Relaxed structures: Pm-3m LuMg(100) on Pmc21 InGaN2(010) [wurtzite (10-10)]

4 cells of LuMg(100) on 3 of InGaN2(010), with [011] along [001]; the film is strained by +3.9% and −4.5% in the plane and +1.1% along its normal. The learned potential PET-MAD placed the film on the substrate, for up to three pairs of terminations. DFT then relaxed up to 6 Å on each side of the interface, with the rest of the substrate held and the rest of the film rigid, and the same atoms of each slab alone.

The interface (24 Ga, 24 In, 16 Lu, 16 Mg and 48 N atoms), relaxed in r2SCAN+rVV10:
128
Lattice="0 5.4497 0 -10.0234 0 0 0 0 50.4" pbc="T T F"
N -10.022 3.218 7.033
N -6.681 3.218 7.033
N -3.34 3.218 7.033
In -6.683 5.247 7.259
In -3.342 5.247 7.259
In -0.001 5.247 7.259
Ga -8.351 2.714 7.872
Ga -5.01 2.714 7.872
Ga -1.669 2.714 7.872
N -8.354 0.776 8.074
N -5.013 0.776 8.074
N -1.672 0.776 8.074
N -8.353 3.503 9.725
N -5.012 3.503 9.725
N -1.671 3.503 9.725
Ga -8.353 5.433 9.897
Ga -5.011 5.433 9.897
Ga -1.67 5.433 9.897
N -6.682 0.567 10.749
N -3.341 0.567 10.749
N 0 0.567 10.749
In -6.682 2.741 10.794
In -3.341 2.741 10.794
In 0 2.741 10.794
In -6.682 5.449 12.831
In -3.341 5.449 12.831
In 0 5.449 12.831
N -6.682 3.278 12.896
N -3.341 3.278 12.896
N 0 3.278 12.896
Ga -8.353 2.717 13.806
Ga -5.012 2.717 13.806
Ga -1.671 2.717 13.806
N -8.353 0.774 13.904
N -5.012 0.774 13.904
N -1.671 0.774 13.904
N -8.353 3.499 15.582
N -5.012 3.499 15.582
N -1.671 3.499 15.582
Ga -8.353 5.442 15.681
Ga -5.012 5.442 15.681
Ga -1.671 5.442 15.681
N -6.682 0.553 16.59
N -3.341 0.553 16.59
N 0 0.553 16.59
In -6.682 2.724 16.655
In -3.341 2.724 16.655
In 0 2.724 16.655
N -6.682 3.278 18.745
N -3.341 3.278 18.745
N 0 3.278 18.745
In -6.682 5.449 18.679
In -3.341 5.449 18.679
In 0 5.449 18.679
Ga -8.353 2.717 19.654
Ga -5.012 2.717 19.654
Ga -1.671 2.717 19.654
N -8.353 0.774 19.753
N -5.012 0.774 19.753
N -1.671 0.774 19.753
N -8.353 3.499 21.43
N -5.012 3.499 21.43
N -1.671 3.499 21.43
Ga -8.353 5.442 21.529
Ga -5.012 5.442 21.529
Ga -1.671 5.442 21.529
N -6.682 0.553 22.438
N -3.341 0.553 22.438
N 0 0.553 22.438
In -6.682 2.724 22.504
In -3.341 2.724 22.504
In 0 2.724 22.504
In -0.001 0.035 24.547
In -6.687 5.437 24.53
In -3.337 5.436 24.53
N -6.678 3.269 24.571
N -3.346 3.268 24.571
N -0.001 3.314 24.582
Ga -5.012 2.662 25.469
Ga -8.349 2.772 25.482
Ga -1.675 2.77 25.482
N -5.012 0.714 25.636
N -8.342 0.834 25.632
N -1.682 0.832 25.635
N -5.013 3.368 27.207
N -8.31 3.61 27.214
N -1.716 3.607 27.215
Ga -8.343 0.1 27.4
Ga -1.682 0.096 27.403
Ga -5.013 5.275 27.365
In -6.702 2.715 28.416
In -3.324 2.71 28.415
In -0.001 3.119 28.391
N -6.613 0.374 28.516
N -3.416 0.37 28.518
N 0.001 0.628 28.514
Lu -5.018 1.023 30.074
Lu -7.771 4.671 30.229
Lu -2.274 4.666 30.237
Lu -0.011 1.432 30.601
Mg -5.023 4.007 32.02
Mg -7.439 1.847 32.187
Mg -2.605 1.845 32.19
Mg -0.009 4.185 32.367
Lu -7.483 4.433 34.008
Lu -2.562 4.433 34.008
Lu -5.023 1.545 34.093
Lu -0.011 1.579 34.086
Mg -7.528 1.628 35.919
Mg -2.517 1.628 35.919
Mg -5.022 4.352 35.919
Mg -0.011 4.352 35.919
Lu -5.022 1.628 37.794
Lu -0.011 1.628 37.794
Lu -7.528 4.352 37.794
Lu -2.517 4.352 37.794
Mg -7.527 1.629 39.628
Mg -2.515 1.629 39.628
Mg -5.021 4.354 39.628
Mg -0.009 4.354 39.628
Lu -5.021 1.628 41.5
Lu -0.009 1.628 41.5
Lu -7.527 4.353 41.5
Lu -2.515 4.353 41.5
Mg -7.528 1.625 43.424
Mg -2.516 1.625 43.424
Mg -5.022 4.35 43.424
Mg -0.01 4.35 43.424

The strained slab of Pm-3m LuMg(100) alone (16 Lu and 16 Mg atoms), relaxed in r2SCAN+rVV10:
32
Lattice="0 5.4497 0 -10.0234 0 0 0 0 26.88" pbc="T T F"
Lu -5.029 1.639 6.888
Lu -0.018 1.639 6.888
Lu -7.535 4.364 6.888
Lu -2.523 4.364 6.888
Mg -7.535 1.639 8.717
Mg -2.523 1.639 8.717
Mg -5.029 4.364 8.717
Mg -0.018 4.364 8.717
Lu -5.029 1.638 10.565
Lu -0.018 1.638 10.565
Lu -7.535 4.363 10.565
Lu -2.524 4.363 10.565
Mg -7.536 1.638 12.461
Mg -2.524 1.638 12.461
Mg -5.03 4.363 12.461
Mg -0.018 4.363 12.461
Lu -5.03 1.638 14.336
Lu -0.018 1.638 14.336
Lu -7.536 4.363 14.336
Lu -2.524 4.363 14.336
Mg -7.534 1.639 16.171
Mg -2.523 1.639 16.171
Mg -5.029 4.364 16.171
Mg -0.017 4.364 16.171
Lu -5.028 1.638 18.043
Lu -0.017 1.638 18.043
Lu -7.534 4.363 18.043
Lu -2.522 4.363 18.043
Mg -7.535 1.635 19.966
Mg -2.524 1.635 19.966
Mg -5.029 4.36 19.966
Mg -0.018 4.36 19.966

The interface (24 Ga, 24 In, 16 Lu, 16 Mg and 48 N atoms), relaxed in r2SCAN+rVV10:
128
Lattice="0 5.4497 0 -10.0234 0 0 0 0 50.4" pbc="T T F"
N -8.353 3.511 6.888
N -5.012 3.511 6.888
N -1.671 3.511 6.888
Ga -8.356 5.277 7.253
Ga -5.015 5.277 7.253
Ga -1.673 5.277 7.253
N -6.685 0.595 7.837
N -3.344 0.595 7.837
N -0.003 0.595 7.837
In -6.681 2.744 7.835
In -3.34 2.744 7.835
In 0.001 2.744 7.835
N -6.684 3.261 9.999
N -3.343 3.261 9.999
N -0.002 3.261 9.999
In -6.685 5.421 9.988
In -3.344 5.421 9.988
In -0.003 5.421 9.988
Ga -8.354 2.728 10.901
Ga -5.013 2.728 10.901
Ga -1.671 2.728 10.901
N -8.355 0.78 11.011
N -5.014 0.78 11.011
N -1.673 0.78 11.011
N -8.353 3.499 12.69
N -5.012 3.499 12.69
N -1.671 3.499 12.69
Ga -8.353 5.442 12.788
Ga -5.012 5.442 12.788
Ga -1.671 5.442 12.788
N -6.682 0.553 13.697
N -3.341 0.553 13.697
N 0 0.553 13.697
In -6.682 2.724 13.763
In -3.341 2.724 13.763
In 0 2.724 13.763
In -6.682 5.449 15.787
In -3.341 5.449 15.787
In 0 5.449 15.787
N -6.682 3.278 15.853
N -3.341 3.278 15.853
N 0 3.278 15.853
Ga -8.353 2.717 16.762
Ga -5.012 2.717 16.762
Ga -1.671 2.717 16.762
N -8.353 0.774 16.86
N -5.012 0.774 16.86
N -1.671 0.774 16.86
N -8.353 3.499 18.538
N -5.012 3.499 18.538
N -1.671 3.499 18.538
Ga -8.353 5.442 18.637
Ga -5.012 5.442 18.637
Ga -1.671 5.442 18.637
N -6.682 0.553 19.546
N -3.341 0.553 19.546
N 0 0.553 19.546
In -6.682 2.724 19.612
In -3.341 2.724 19.612
In 0 2.724 19.612
In -6.682 5.449 21.635
In -3.341 5.449 21.635
In 0 5.449 21.635
N -6.682 3.278 21.701
N -3.341 3.278 21.701
N 0 3.278 21.701
Ga -8.353 2.717 22.61
Ga -5.012 2.717 22.61
Ga -1.671 2.717 22.61
N -8.353 0.774 22.709
N -5.012 0.774 22.709
N -1.671 0.774 22.709
N -8.353 3.529 24.375
N -5 3.49 24.377
N -1.682 3.49 24.377
Ga -8.353 0.018 24.483
Ga -4.999 5.426 24.479
Ga -1.684 5.426 24.479
N -3.341 0.471 25.435
N -6.672 0.588 25.393
N -0.01 0.588 25.393
In -3.341 2.638 25.427
In -6.681 2.766 25.441
In -0.002 2.766 25.441
In -10.013 0.112 27.47
In -6.693 0.112 27.47
N -3.341 3.046 27.516
N -6.664 3.353 27.531
N -0.018 3.353 27.531
In -3.341 5.223 27.505
Ga -5.056 2.649 28.521
Ga -1.626 2.649 28.521
Ga -8.353 2.966 28.49
N -8.353 0.899 28.631
N -4.963 0.562 28.766
N -1.72 0.562 28.766
Lu -3.341 1.384 30.252
Lu -5.893 4.597 30.344
Lu -0.79 4.598 30.344
Lu -8.353 1.435 30.731
Mg -3.342 4.233 32.292
Mg -5.776 1.808 32.403
Mg -0.908 1.809 32.402
Mg -8.354 4.208 32.431
Lu -5.844 4.436 34.209
Lu -0.841 4.437 34.208
Lu -8.354 1.616 34.271
Lu -3.342 1.615 34.273
Mg -5.848 1.662 36.102
Mg -0.836 1.662 36.102
Mg -8.354 4.387 36.102
Mg -3.342 4.387 36.102
Lu -8.354 1.662 37.977
Lu -3.342 1.662 37.977
Lu -5.848 4.387 37.977
Lu -0.836 4.387 37.977
Mg -5.846 1.664 39.811
Mg -0.835 1.664 39.811
Mg -8.352 4.388 39.811
Mg -3.341 4.388 39.811
Lu -8.352 1.662 41.683
Lu -3.34 1.662 41.683
Lu -5.846 4.387 41.683
Lu -0.835 4.387 41.683
Mg -5.848 1.66 43.606
Mg -0.836 1.66 43.606
Mg -8.353 4.385 43.606
Mg -3.342 4.385 43.606

The interface (24 Ga, 24 In, 16 Lu, 16 Mg and 48 N atoms), relaxed in r2SCAN+rVV10:
128
Lattice="0 5.4497 0 -10.0234 0 0 0 0 50.4" pbc="T T F"
N -10.022 3.218 7.263
N -6.681 3.218 7.263
N -3.34 3.218 7.263
In -6.683 5.247 7.489
In -3.342 5.247 7.489
In -0.001 5.247 7.489
Ga -8.351 2.714 8.101
Ga -5.01 2.714 8.101
Ga -1.669 2.714 8.101
N -8.354 0.776 8.303
N -5.013 0.776 8.303
N -1.672 0.776 8.303
N -8.353 3.503 9.955
N -5.012 3.503 9.955
N -1.671 3.503 9.955
Ga -8.353 5.433 10.127
Ga -5.011 5.433 10.127
Ga -1.67 5.433 10.127
N -6.682 0.567 10.979
N -3.341 0.567 10.979
N 0 0.567 10.979
In -6.682 2.741 11.024
In -3.341 2.741 11.024
In 0 2.741 11.024
N -6.682 3.278 13.126
N -3.341 3.278 13.126
N 0 3.278 13.126
In -6.682 5.449 13.06
In -3.341 5.449 13.06
In 0 5.449 13.06
Ga -8.353 2.717 14.035
Ga -5.012 2.717 14.035
Ga -1.671 2.717 14.035
N -8.353 0.774 14.134
N -5.012 0.774 14.134
N -1.671 0.774 14.134
N -8.353 3.499 15.812
N -5.012 3.499 15.812
N -1.671 3.499 15.812
Ga -8.353 5.442 15.91
Ga -5.012 5.442 15.91
Ga -1.671 5.442 15.91
N -6.682 0.553 16.819
N -3.341 0.553 16.819
N 0 0.553 16.819
In -6.682 2.724 16.885
In -3.341 2.724 16.885
In 0 2.724 16.885
In -6.682 5.449 18.909
In -3.341 5.449 18.909
In 0 5.449 18.909
N -6.682 3.278 18.975
N -3.341 3.278 18.975
N 0 3.278 18.975
Ga -8.353 2.717 19.884
Ga -5.012 2.717 19.884
Ga -1.671 2.717 19.884
N -8.353 0.774 19.982
N -5.012 0.774 19.982
N -1.671 0.774 19.982
N -8.353 3.499 21.66
N -5.012 3.499 21.66
N -1.671 3.499 21.66
Ga -8.353 5.442 21.759
Ga -5.012 5.442 21.759
Ga -1.671 5.442 21.759
N -6.682 0.553 22.668
N -3.341 0.553 22.668
N 0 0.553 22.668
In -6.682 2.724 22.734
In -3.341 2.724 22.734
In 0 2.724 22.734
In -3.34 5.426 24.74
In 0.001 5.426 24.739
In -6.681 0.023 24.764
N -6.681 3.3 24.831
N -3.336 3.262 24.822
N -0.004 3.263 24.822
Ga -8.351 2.746 25.748
Ga -5.012 2.746 25.748
Ga -1.669 2.665 25.721
N -1.669 0.72 25.832
N -8.379 0.804 25.805
N -4.983 0.804 25.805
N -1.669 3.379 27.493
N -8.383 3.557 27.518
N -4.979 3.556 27.518
Ga -1.669 5.301 27.546
Ga -8.34 0.07 27.576
Ga -5.022 0.069 27.576
N -6.681 0.72 28.408
N -3.282 0.444 28.635
N -0.056 0.444 28.635
In -10.014 2.664 28.668
In -3.349 2.662 28.667
In -6.681 3.007 28.736
Mg -1.667 0.854 30.099
Mg -9.184 4.722 30.254
Mg -4.169 4.721 30.255
Mg -6.676 0.869 30.418
Lu -9.246 1.742 32.082
Lu -4.105 1.738 32.085
Lu -1.665 3.88 32.077
Lu -6.676 3.904 32.152
Mg -6.676 1.269 33.892
Mg -1.663 1.279 33.928
Mg -9.196 4.364 33.903
Mg -4.155 4.363 33.904
Lu -9.181 1.46 35.765
Lu -4.17 1.46 35.765
Lu -6.676 4.185 35.765
Lu -1.664 4.185 35.765
Mg -6.676 1.46 37.64
Mg -1.664 1.46 37.64
Mg -9.181 4.185 37.64
Mg -4.17 4.185 37.64
Lu -9.184 1.463 39.49
Lu -4.172 1.463 39.49
Lu -6.678 4.188 39.49
Lu -1.666 4.188 39.49
Mg -6.673 1.466 41.333
Mg -1.661 1.466 41.333
Mg -9.179 4.19 41.333
Mg -4.167 4.19 41.333
Lu -9.178 1.464 43.189
Lu -4.166 1.464 43.189
Lu -6.672 4.189 43.189
Lu -1.66 4.189 43.189

The strained slab of Pm-3m LuMg(100) alone (16 Lu and 16 Mg atoms), relaxed in r2SCAN+rVV10:
32
Lattice="0 5.4497 0 -10.0234 0 0 0 0 26.88" pbc="T T F"
Mg -6.673 1.432 6.799
Mg -1.661 1.432 6.799
Mg -9.178 4.153 6.799
Mg -4.167 4.154 6.799
Lu -9.179 1.43 8.796
Lu -4.167 1.431 8.795
Lu -6.673 4.157 8.796
Lu -1.661 4.156 8.795
Mg -6.673 1.431 10.684
Mg -1.661 1.431 10.684
Mg -9.179 4.154 10.684
Mg -4.167 4.155 10.684
Lu -9.179 1.43 12.542
Lu -4.167 1.43 12.542
Lu -6.673 4.155 12.542
Lu -1.661 4.155 12.542
Mg -6.673 1.43 14.417
Mg -1.661 1.43 14.417
Mg -9.179 4.155 14.417
Mg -4.167 4.155 14.417
Lu -9.181 1.433 16.268
Lu -4.17 1.433 16.268
Lu -6.675 4.158 16.268
Lu -1.664 4.158 16.268
Mg -6.671 1.436 18.111
Mg -1.659 1.436 18.111
Mg -9.177 4.161 18.111
Mg -4.165 4.161 18.111
Lu -9.175 1.435 19.966
Lu -4.164 1.435 19.966
Lu -6.67 4.16 19.966
Lu -1.658 4.16 19.966
